Relaxed structures from a DFT study of these cases:
- N on O's site near the interface of amorphous HfO2 on amorphous InGaZn4O7
- N on O's site with added H near the interface of amorphous HfO2 on amorphous InGaZn4O7

They can include metastable forms and reference structures, such as a clean host or a free molecule. Learned potentials proposed many of the starting structures, and made any amorphous part.

A periodic cell (Ga11Hf40In11NO156Zn44, charge +1), relaxed in HSE06:
263
Lattice="11 0 0 0 11 0 0 0 26.5684" pbc="T T T"
O 4.38 8.619 0.135
O 10.944 7.113 0.545
O 2.944 6.478 0.647
In 1.484 2.503 0.844
O 6.775 8.961 0.908
O 9.714 9.495 0.874
Zn 0.164 10.781 1.048
Zn 7.351 7.098 1.11
O 6.173 5.544 1.308
Zn 5.924 1.78 1.397
Zn 2.853 8.368 1.436
O 1.291 4.463 1.452
O 1.861 9.967 1.507
O 5.168 10.972 1.518
In 7.985 10.498 1.568
O 10.888 1.571 2.022
Zn 4.428 6.038 1.955
Zn 3.328 0.064 2.162
Zn 10.168 7.918 2.174
O 7.839 1.413 2.304
O 2.645 1.871 2.464
Zn 5.541 9.14 2.497
O 5.442 3.205 2.585
O 8.928 4.107 2.676
Zn 6.951 4.359 2.663
Ga 9.325 2.346 2.76
O 8.441 7.225 2.796
O 4.229 7.81 2.87
Zn 1.5 5.16 3.192
O 3.48 5.414 3.598
O 7.059 9.93 3.574
Zn 1.012 1.844 3.716
In 3.766 3.21 3.709
O 0.137 6.484 3.66
O 10.267 9.151 3.914
O 4 10.596 4.015
In 9.082 5.681 4.119
Zn 5.804 0.223 4.376
O 1.758 3.526 4.427
Zn 8.228 8.643 4.431
O 9.984 1.87 4.501
O 7.125 4.869 4.585
Ga 3.621 7.05 4.585
O 2.196 8.357 4.589
Zn 10.153 10.931 4.702
Ga 0.415 7.937 4.761
O 5.037 2.086 5.038
O 1.288 0.292 5.097
Ga 2.757 10.029 5.166
Zn 6.403 3.361 5.454
O 8.287 7.162 5.705
O 5.056 7.408 5.686
Zn 1.077 4.68 5.899
O 10.07 4.953 5.872
Zn 6.53 6.172 5.97
Zn 9.6 3.052 6.093
O 8.918 10.403 6.097
O 2.417 6.098 6.226
O 6.038 10.85 6.378
Ga 1.192 1.333 6.646
O 0.096 7.908 6.563
Zn 4.684 1.293 6.749
O 7.792 2.421 6.725
Zn 5.395 8.984 6.756
Ga 7.716 0.509 6.918
O 0.495 2.986 6.913
O 5.461 4.583 6.866
O 3.344 9.51 6.874
Zn 10.226 9.559 7.33
O 2.865 1.12 7.399
Zn 3.763 5.312 7.405
In 9.508 6.532 7.359
Zn 2.006 7.663 7.516
O 0.086 0.322 7.714
O 7.766 5.459 8.159
In 6.614 3.647 8.383
O 6.391 8.34 8.395
O 5.256 2.023 8.484
Ga 2.691 10.46 8.453
O 7.72 0.263 8.731
Zn 0.694 3.853 8.702
O 9.423 8.392 8.721
O 2.689 4.144 8.767
O 10.806 5.578 8.75
O 3.51 6.929 8.816
O 1.462 9.119 8.766
Zn 3.335 2.346 9.169
Ga 0.244 0.935 9.45
Zn 4.686 8.349 9.456
Zn 5.777 0.516 9.566
O 4.214 10.248 9.591
In 6.843 6.414 9.693
O 2.046 0.768 9.825
O 10.656 2.601 9.821
In 7.759 9.343 9.754
O 5.362 4.896 10.042
In 10.961 8.937 10.226
In 3.292 5.519 10.332
Zn 8.283 1.31 10.409
O 7.311 3.041 10.365
O 10.122 10.853 10.381
Ga 10.58 5.808 10.544
O 5.994 7.841 10.896
O 4.026 2.109 11.035
O 8.707 5.948 10.997
O 0.669 7.212 10.988
O 6.915 10.932 11.069
Zn 5.515 3.339 11.333
O 1.847 4.35 11.497
O 8.928 8.811 11.463
In 3.341 10.947 11.515
Zn 8.289 4.165 11.555
Zn 10.728 2.679 11.811
N 0.397 4.566 11.795
O 1.641 9.782 11.949
O 3.665 6.64 12.201
Zn 2.057 7.917 12.206
Zn 9.435 10.584 12.218
O 9.081 1.608 12.263
Zn 2.631 2.611 12.308
Zn 8.374 7.342 12.569
Ga 5.125 7.844 12.624
O 4.692 9.654 12.553
Zn 6.358 10.725 12.914
O 0.977 1.756 12.978
O 5.184 4.027 13.157
Zn 0.315 5.61 13.424
O 6.598 7.005 13.421
O 3.704 0.907 13.451
O 8.251 4.07 13.463
Zn 3.608 5.158 13.716
Zn 1.06 10.831 13.689
O 6.516 1.611 13.755
Ga 8.257 2.248 13.85
O 1.384 7.187 13.846
Zn 6.577 5.068 13.939
O 10.184 9.973 13.867
O 9.615 6.625 13.961
O 2.894 3.301 14.174
O 7.153 9.582 14.288
Zn 10.742 8.19 14.454
Hf 4.776 2.237 14.623
Zn 4.065 10.246 14.602
O 4.513 8.143 14.675
O 10.848 4.221 14.821
Hf 1.125 2.682 14.944
O 2.179 9.718 14.933
O 9.274 1.49 15.169
Hf 8.726 10.316 15.377
Hf 9.245 5.262 15.514
O 3.042 5.751 15.479
Hf 2.576 7.72 15.497
Hf 6.504 7.839 15.544
O 0.983 0.87 15.605
O 7.249 5.871 15.62
O 4.761 0.707 15.989
O 5.003 3.758 16.008
O 8.48 8.318 16.107
O 8.135 3.718 16.189
O 0.654 7.893 16.232
O 7.518 0.439 16.544
O 10.27 9.97 16.583
O 1.861 3.27 16.748
Hf 1.314 10.312 16.9
O 5.364 6.585 17.004
O 5.847 9.114 16.985
Hf 8.702 2.041 17.223
Hf 3.341 4.626 17.161
O 9.802 6.048 17.241
O 2.909 8.808 17.227
Hf 6.538 4.674 17.371
Hf 10.11 8.066 17.531
Hf 5.825 0.088 17.661
O 10.203 3.508 18.027
O 1.941 0.737 18.094
Hf 4.482 7.931 18.211
O 10.141 1.026 18.274
O 7.212 2.846 18.31
O 2.977 6.26 18.329
Hf 0.878 2.328 18.499
O 4.853 4.248 18.494
O 7.612 5.729 18.709
O 0.291 9.464 18.671
O 8.714 8.69 18.919
O 7.488 0.307 18.995
O 4.751 9.885 18.975
O 5.071 1.488 19.209
O 2.289 3.836 19.156
Hf 9.462 5.056 19.213
O 0.349 6.968 19.367
Hf 9.354 10.619 19.583
O 5.643 7.447 19.852
Hf 4.152 3.23 20.1
Hf 1.831 5.71 20.086
Hf 7.172 1.973 20.32
Hf 7.648 7.75 20.344
O 8.611 3.607 20.378
Hf 1.054 8.779 20.393
O 0.605 2.013 20.502
O 2.757 7.583 20.646
O 2.384 10.327 20.56
Hf 4.336 10.975 20.556
O 10.911 4.699 20.704
O 8.96 1.125 20.848
O 8.955 6.41 20.895
O 5.868 3.413 21.097
O 10.861 10.353 21.071
O 3.307 1.675 21.174
O 3.527 4.968 21.183
O 8.344 9.526 21.291
O 6.137 0.521 21.432
Hf 9.992 2.729 21.581
Hf 4.675 7.412 21.689
Hf 1.56 0.723 21.834
O 4.687 9.464 21.911
O 10.928 7.992 22.073
O 6.691 8.017 22.189
O 1.38 5.946 22.304
Hf 10.2 5.905 22.448
O 5.726 5.897 22.629
O 7.825 2.539 22.664
Hf 6.554 10.07 22.759
O 10.824 1.173 22.939
Hf 9.867 9.871 22.864
O 1.71 3.26 22.967
Hf 6.519 4.08 22.958
O 1.613 9.724 22.997
Hf 2.929 4.685 23.14
O 10.277 3.959 23.18
O 8.258 5.511 23.409
O 3.546 7.275 23.363
Hf 1.516 7.711 23.464
O 4.603 3.492 23.622
O 8.266 10.9 23.565
O 2.354 0.993 23.769
O 8.814 8.289 23.8
Hf 7.096 7.085 24.108
O 5.718 0.587 24.225
Hf 0.525 2.476 24.495
O 10.941 6.728 24.468
O 6.03 8.892 24.517
Hf 7.74 1.524 24.656
O 10.776 9.673 24.74
Hf 4.046 1.891 24.846
O 7.171 3.597 24.95
Zn 9.126 4.158 24.879
O 2.438 5.687 24.855
Hf 1.834 10.438 24.987
O 9.527 2.111 25.098
O 5.581 6.125 25.248
O 2.142 8.422 25.272
Hf 3.893 7.169 25.47
O 2.389 2.909 25.586
Hf 9.842 8.099 25.644
O 10.974 4.116 25.718
O 3.655 0.034 25.752
O 8.189 6.988 25.908
O 0.812 0.885 26.04
Hf 5.544 10.185 26.076
O 7.265 0.403 26.32
Zn 5.896 4.408 26.25
O 5.112 2.601 26.357
Hf 1.081 5.638 26.399

A periodic cell (Ga11Hf40In11NO156Zn44, net moment 1 μB), relaxed in HSE06:
263
Lattice="11 0 0 0 11 0 0 0 26.5684" pbc="T T T"
O 4.395 8.594 0.121
O 10.947 7.101 0.547
O 2.945 6.464 0.647
In 1.469 2.507 0.838
O 6.771 8.949 0.913
O 9.712 9.484 0.882
Zn 0.151 10.78 1.045
Zn 7.341 7.084 1.103
O 6.162 5.533 1.313
Zn 5.905 1.771 1.42
Zn 2.86 8.359 1.426
O 1.867 9.961 1.449
O 1.283 4.465 1.457
O 5.16 10.959 1.506
In 7.981 10.489 1.571
O 10.866 1.573 2.018
Zn 4.419 6.026 1.969
Zn 3.317 0.061 2.148
Zn 10.165 7.908 2.179
O 7.825 1.415 2.28
O 2.623 1.864 2.461
Zn 5.528 9.135 2.493
O 5.405 3.209 2.585
O 8.891 4.111 2.684
Zn 6.912 4.358 2.698
Ga 9.302 2.351 2.759
O 8.428 7.229 2.781
O 4.216 7.805 2.873
Zn 1.476 5.169 3.197
O 3.455 5.411 3.601
O 7.035 9.944 3.569
Zn 0.987 1.843 3.712
In 3.737 3.205 3.723
O 0.114 6.5 3.662
O 10.251 9.168 3.917
O 3.962 10.594 4.01
In 9.04 5.693 4.121
Zn 5.765 0.202 4.407
O 1.727 3.524 4.426
Zn 8.204 8.661 4.415
O 9.957 1.883 4.5
O 7.088 4.877 4.619
Ga 3.601 7.041 4.603
O 2.177 8.361 4.584
Zn 10.128 10.944 4.714
Ga 0.395 7.95 4.773
O 5.013 2.078 5.037
O 1.258 0.308 5.103
Ga 2.722 10.038 5.173
Zn 6.361 3.367 5.491
O 8.272 7.189 5.665
O 5.034 7.388 5.7
Zn 1.042 4.686 5.894
O 10.038 4.961 5.86
Zn 9.562 3.062 6.098
Zn 6.515 6.153 6.069
O 8.882 10.432 6.101
O 2.372 6.096 6.222
O 5.987 10.845 6.396
O 0.076 7.949 6.577
Ga 1.175 1.358 6.654
O 7.762 2.425 6.741
Zn 4.665 1.322 6.77
Zn 5.306 8.96 6.818
Ga 7.663 0.511 6.939
O 0.466 3.01 6.934
O 5.36 4.521 6.888
O 3.277 9.509 6.887
In 9.455 6.577 7.316
Zn 10.172 9.594 7.342
O 2.845 1.132 7.393
Zn 3.715 5.345 7.452
Zn 1.997 7.691 7.54
O 0.076 0.341 7.725
O 7.634 5.538 7.997
In 6.578 3.681 8.421
O 6.268 8.335 8.412
O 5.225 2.049 8.505
Ga 2.675 10.478 8.482
O 7.67 0.261 8.746
Zn 0.643 3.939 8.717
O 10.673 5.618 8.741
O 9.347 8.426 8.719
O 3.488 6.903 8.765
O 1.446 9.132 8.831
O 2.607 4.181 8.912
Zn 3.315 2.389 9.213
Ga 0.266 0.976 9.455
Zn 5.735 0.546 9.596
In 6.743 6.501 9.604
O 4.188 10.257 9.627
Zn 4.562 8.322 9.66
O 2.064 0.812 9.82
In 7.66 9.359 9.815
O 10.744 2.651 9.869
O 5.369 4.94 10.053
In 10.872 8.991 10.214
Zn 8.257 1.336 10.436
O 7.361 3.113 10.388
In 3.324 5.568 10.415
O 10.108 10.943 10.383
Ga 10.277 5.988 10.478
O 8.424 6.129 10.886
O 6.204 8.047 10.918
O 0.507 7.23 11.024
O 6.888 0.018 11.091
O 4.062 2.141 11.053
Zn 5.566 3.38 11.365
In 3.354 0.037 11.546
O 8.958 8.897 11.469
Zn 8.47 4.24 11.551
O 3.725 7.327 11.593
N 10.499 4.572 11.748
Zn 10.708 2.612 11.845
O 1.6 9.942 11.975
Zn 2.01 8.069 12.094
O 2.49 4.724 12.157
O 9.064 1.569 12.318
Zn 9.464 10.615 12.254
Zn 2.754 2.718 12.42
Zn 8.276 7.419 12.518
Ga 5.166 8.017 12.578
O 4.749 9.817 12.626
O 1.038 1.89 13.001
Zn 6.423 10.816 12.953
Zn 0.704 5.441 13.064
O 5.193 3.998 13.209
O 6.52 7.026 13.406
O 3.736 0.992 13.468
O 8.236 4.108 13.505
O 1.462 7.155 13.713
Zn 1.068 10.888 13.717
O 6.571 1.621 13.834
Zn 3.557 4.991 13.819
Ga 8.288 2.29 13.883
Zn 6.56 5.098 13.932
O 9.527 6.686 13.874
O 10.226 9.969 13.894
Zn 10.767 8.106 14.294
O 7.197 9.577 14.275
O 2.952 3.186 14.447
O 4.51 8.151 14.639
Zn 4.085 10.282 14.59
Hf 4.827 2.225 14.707
O 10.977 4.316 14.669
O 2.217 9.745 14.921
Hf 1.121 2.695 15.017
O 9.341 1.543 15.19
Hf 9.302 5.279 15.336
Hf 2.582 7.723 15.403
Hf 8.763 10.312 15.384
O 3.076 5.76 15.518
Hf 6.524 7.838 15.508
O 0.976 0.853 15.612
O 7.278 5.892 15.598
O 4.783 0.677 16.024
O 5.076 3.772 16.065
O 0.643 7.921 16.118
O 8.473 8.345 16.124
O 8.204 3.763 16.203
O 7.562 0.455 16.552
O 10.267 9.984 16.631
O 1.826 3.297 16.836
Hf 1.325 10.27 16.875
O 5.405 6.566 17.008
O 5.856 9.1 16.967
O 9.825 6.022 17.129
Hf 8.752 2.077 17.214
Hf 3.375 4.614 17.194
O 2.91 8.734 17.186
Hf 6.602 4.704 17.361
Hf 10.116 8.024 17.463
Hf 5.864 0.056 17.666
O 1.948 0.688 18.089
O 10.25 3.499 18.053
Hf 4.492 7.909 18.179
O 10.153 1.02 18.3
O 7.248 2.838 18.308
O 3.008 6.221 18.379
Hf 0.903 2.286 18.526
O 4.903 4.25 18.523
O 0.359 9.361 18.635
O 7.686 5.783 18.734
O 8.769 8.639 18.923
O 7.489 0.252 19.016
O 4.747 9.861 18.96
O 5.097 1.469 19.211
O 2.332 3.79 19.212
Hf 9.556 5.084 19.189
O 0.307 6.831 19.337
Hf 9.355 10.587 19.57
O 5.64 7.413 19.838
Hf 4.192 3.207 20.105
Hf 1.844 5.656 20.114
Hf 7.204 1.961 20.305
Hf 7.668 7.673 20.303
O 8.651 3.602 20.365
Hf 1.067 8.746 20.378
O 0.628 1.977 20.524
O 2.398 10.284 20.576
Hf 4.357 10.944 20.553
O 10.939 4.649 20.733
O 2.733 7.544 20.683
O 8.976 1.097 20.844
O 8.979 6.373 20.93
O 10.873 10.314 21.048
O 5.904 3.384 21.113
O 3.333 1.637 21.179
O 3.568 4.957 21.209
O 8.354 9.49 21.285
O 6.157 0.495 21.428
Hf 10.002 2.711 21.574
Hf 4.697 7.359 21.677
Hf 1.58 0.692 21.843
O 4.715 9.42 21.891
O 10.956 7.953 22.063
O 6.713 7.966 22.164
O 1.398 5.899 22.325
Hf 10.218 5.87 22.468
O 5.757 5.862 22.641
O 7.863 2.516 22.668
Hf 6.594 10.021 22.717
O 10.839 1.129 22.943
Hf 9.893 9.838 22.852
O 1.734 3.217 22.96
Hf 6.546 4.045 22.972
O 1.604 9.702 23.011
O 10.301 3.918 23.195
Hf 2.949 4.643 23.153
O 8.281 5.467 23.44
O 3.575 7.253 23.367
Hf 1.547 7.683 23.45
O 4.624 3.459 23.628
O 8.287 10.861 23.554
O 2.363 0.961 23.783
O 8.843 8.245 23.783
Hf 7.113 7.057 24.096
O 5.735 0.572 24.226
Hf 0.539 2.443 24.488
O 10.967 6.707 24.477
O 6.064 8.872 24.498
Hf 7.759 1.481 24.648
O 10.773 9.662 24.752
Hf 4.062 1.858 24.85
Zn 9.14 4.112 24.89
O 2.46 5.655 24.86
O 7.18 3.551 24.963
Hf 1.837 10.409 25.007
O 9.542 2.079 25.104
O 5.599 6.098 25.249
O 2.15 8.389 25.267
Hf 3.908 7.137 25.469
O 2.401 2.885 25.582
Hf 9.852 8.081 25.642
O 3.67 0.001 25.746
O 10.992 4.087 25.729
O 8.192 6.985 25.908
O 0.819 0.872 26.046
Hf 5.563 10.16 26.06
O 7.288 0.36 26.306
Zn 5.904 4.38 26.259
O 5.111 2.579 26.368
Hf 1.086 5.631 26.392

A periodic cell (Ga11Hf40In11NO156Zn44, charge -1), relaxed in HSE06:
263
Lattice="11 0 0 0 11 0 0 0 26.5684" pbc="T T T"
O 4.383 8.61 0.125
O 10.94 7.105 0.541
O 2.942 6.476 0.655
In 1.468 2.505 0.847
O 6.771 8.958 0.902
O 9.714 9.491 0.869
Zn 7.344 7.094 1.105
Zn 0.162 10.778 1.055
O 6.169 5.54 1.314
Zn 5.913 1.779 1.403
Zn 2.865 8.367 1.445
O 1.283 4.467 1.464
O 1.865 9.963 1.5
O 5.161 10.97 1.499
In 7.985 10.496 1.562
O 10.874 1.577 2.015
Zn 4.428 6.036 1.968
Zn 3.326 0.07 2.162
Zn 10.177 7.915 2.177
O 7.833 1.421 2.281
O 2.635 1.873 2.466
Zn 5.537 9.15 2.496
O 5.413 3.216 2.567
O 8.903 4.116 2.677
Zn 6.921 4.364 2.702
Ga 9.312 2.357 2.759
O 8.44 7.237 2.773
O 4.235 7.81 2.872
Zn 1.493 5.176 3.205
O 3.475 5.42 3.606
O 0.134 6.515 3.642
O 7.058 9.95 3.556
Zn 1 1.86 3.719
In 3.759 3.213 3.726
O 10.276 9.178 3.905
O 4.008 10.588 4.004
In 9.055 5.702 4.118
Zn 5.808 0.236 4.389
O 1.753 3.539 4.427
Zn 8.229 8.677 4.419
O 9.984 1.887 4.489
O 7.104 4.883 4.613
Ga 3.633 7.045 4.613
O 2.207 8.361 4.581
Zn 10.161 10.95 4.716
Ga 0.421 7.958 4.759
O 5.04 2.086 5.029
O 1.301 0.313 5.085
Ga 2.762 10.038 5.167
Zn 6.39 3.375 5.511
O 8.308 7.196 5.653
O 5.083 7.401 5.683
O 10.069 4.963 5.837
Zn 1.068 4.688 5.916
Zn 9.595 3.068 6.098
Zn 6.55 6.152 6.091
O 8.907 10.44 6.091
O 2.41 6.101 6.24
O 6.049 10.864 6.369
Ga 1.216 1.351 6.647
O 0.101 7.943 6.558
O 7.801 2.44 6.724
Zn 5.39 8.997 6.745
Zn 4.707 1.31 6.766
O 0.49 2.994 6.907
O 5.387 4.527 6.884
O 3.344 9.519 6.869
Ga 7.71 0.534 6.96
In 9.487 6.577 7.318
Zn 10.192 9.583 7.328
O 2.884 1.129 7.391
Zn 3.722 5.289 7.468
Zn 1.995 7.651 7.558
O 0.15 0.284 7.695
O 7.655 5.547 7.956
O 6.371 8.358 8.347
In 6.609 3.692 8.444
O 5.287 2.05 8.467
Ga 2.703 10.467 8.461
Zn 0.648 3.877 8.737
O 10.748 5.607 8.681
O 9.378 8.424 8.698
O 7.766 0.305 8.76
O 2.637 4.137 8.846
O 3.517 6.894 8.822
O 1.493 9.105 8.813
Zn 3.358 2.368 9.21
Ga 0.285 0.903 9.437
Zn 4.655 8.356 9.439
In 6.809 6.487 9.61
O 4.22 10.249 9.593
Zn 5.694 0.67 9.754
O 2.087 0.792 9.827
O 10.671 2.55 9.763
In 7.693 9.397 9.785
O 5.412 4.92 10.011
In 10.903 8.919 10.209
Zn 8.32 1.405 10.418
O 7.403 3.159 10.419
In 3.364 5.513 10.412
O 10.175 10.849 10.385
Ga 10.394 5.853 10.465
O 8.475 6.17 10.84
O 6.056 8.003 10.842
O 4.235 1.982 10.98
O 0.579 7.183 10.98
O 6.933 0.013 11.094
Zn 5.618 3.385 11.38
O 8.915 8.885 11.47
In 3.353 10.941 11.525
Zn 8.569 4.285 11.647
Zn 10.847 2.692 11.765
N 10.511 4.554 11.752
O 2.558 4.465 11.968
O 1.64 9.821 11.971
O 3.704 6.934 12.057
Zn 2.022 7.937 12.141
Zn 9.441 10.618 12.221
O 9.118 1.579 12.293
Zn 2.832 2.595 12.397
Zn 8.322 7.362 12.5
Ga 5.172 7.95 12.541
O 4.739 9.743 12.612
Zn 6.396 10.797 12.939
O 1.061 1.815 12.991
O 5.184 3.984 13.197
Zn 0.292 5.544 13.175
O 3.758 0.972 13.433
O 6.546 7.048 13.414
O 8.181 4.115 13.608
Zn 3.458 5.089 13.588
Zn 1.054 10.873 13.675
O 6.569 1.605 13.806
Ga 8.293 2.281 13.828
O 1.35 7.124 13.776
O 9.53 6.685 13.933
O 10.196 9.996 13.887
Zn 6.503 5.107 13.968
O 7.151 9.604 14.314
O 2.971 3.206 14.439
Zn 10.727 8.166 14.357
Zn 4.078 10.274 14.607
Hf 4.834 2.253 14.68
O 10.902 4.271 14.788
O 4.501 8.216 14.754
O 2.178 9.753 14.911
Hf 1.14 2.7 14.977
O 9.273 1.544 15.203
Hf 9.242 5.266 15.401
O 3.099 5.769 15.415
Hf 2.559 7.725 15.402
Hf 8.73 10.356 15.377
Hf 6.494 7.869 15.519
O 0.958 0.888 15.637
O 7.233 5.919 15.636
O 4.773 0.687 16.016
O 5.107 3.772 16.06
O 8.461 8.368 16.122
O 0.629 7.955 16.168
O 8.163 3.794 16.296
O 7.531 0.461 16.586
O 10.236 10.015 16.622
O 1.834 3.315 16.831
Hf 1.293 10.285 16.869
O 5.345 6.549 17.037
O 5.861 9.09 17.029
Hf 3.38 4.636 17.088
Hf 8.715 2.082 17.233
O 9.783 6.047 17.186
O 2.877 8.752 17.194
Hf 6.562 4.724 17.398
Hf 10.069 8.059 17.462
Hf 5.83 0.06 17.675
O 1.924 0.69 18.102
O 10.23 3.512 18.084
Hf 4.443 7.915 18.19
O 10.12 1.035 18.312
O 2.947 6.2 18.319
O 7.219 2.839 18.353
Hf 0.894 2.303 18.512
O 4.849 4.249 18.507
O 0.295 9.398 18.651
O 7.644 5.813 18.786
O 8.73 8.655 18.932
O 7.457 0.253 19.043
O 4.701 9.869 18.969
O 5.062 1.471 19.221
Hf 9.522 5.09 19.208
O 2.284 3.771 19.258
O 0.311 6.87 19.378
Hf 9.336 10.599 19.574
O 5.609 7.417 19.839
Hf 4.157 3.209 20.09
Hf 1.841 5.662 20.082
Hf 7.177 1.963 20.324
Hf 7.636 7.662 20.29
O 8.62 3.62 20.395
Hf 1.04 8.739 20.368
O 0.604 1.978 20.523
O 2.747 7.558 20.62
O 2.373 10.285 20.571
Hf 4.328 10.949 20.561
O 10.918 4.662 20.738
O 8.958 1.106 20.857
O 8.973 6.395 20.937
O 5.869 3.391 21.115
O 10.854 10.317 21.059
O 3.305 1.641 21.189
O 3.562 4.991 21.194
O 8.328 9.498 21.299
O 6.128 0.499 21.442
Hf 9.992 2.717 21.569
Hf 4.669 7.366 21.671
Hf 1.556 0.689 21.833
O 4.694 9.422 21.899
O 10.936 7.975 22.077
O 6.691 7.961 22.158
O 1.388 5.934 22.316
Hf 10.214 5.874 22.458
O 7.827 2.512 22.676
O 5.723 5.868 22.653
Hf 6.579 10.016 22.712
Hf 9.857 9.843 22.844
O 10.826 1.145 22.945
O 1.73 3.269 22.986
Hf 6.525 4.052 22.967
O 1.629 9.712 23.011
Hf 2.953 4.689 23.144
O 10.285 3.924 23.195
O 8.26 5.474 23.43
O 3.542 7.252 23.363
Hf 1.516 7.703 23.465
O 4.608 3.475 23.633
O 8.262 10.867 23.566
O 2.336 0.99 23.781
O 8.812 8.256 23.791
Hf 7.092 7.058 24.094
O 5.714 0.583 24.238
Hf 0.532 2.459 24.486
O 10.946 6.708 24.477
O 6.042 8.876 24.497
Hf 7.742 1.497 24.645
O 10.772 9.646 24.728
Hf 4.044 1.873 24.846
Zn 9.126 4.125 24.887
O 2.449 5.664 24.872
O 7.167 3.568 24.964
Hf 1.827 10.424 24.994
O 9.527 2.09 25.101
O 5.579 6.112 25.258
O 2.138 8.404 25.278
Hf 3.89 7.155 25.473
O 2.386 2.888 25.601
Hf 9.836 8.082 25.639
O 3.652 0.012 25.744
O 10.977 4.097 25.733
O 8.181 6.977 25.904
O 0.804 0.868 26.045
Hf 5.55 10.175 26.056
O 7.273 0.379 26.311
Zn 5.894 4.393 26.261
O 5.098 2.592 26.363
Hf 1.079 5.63 26.402
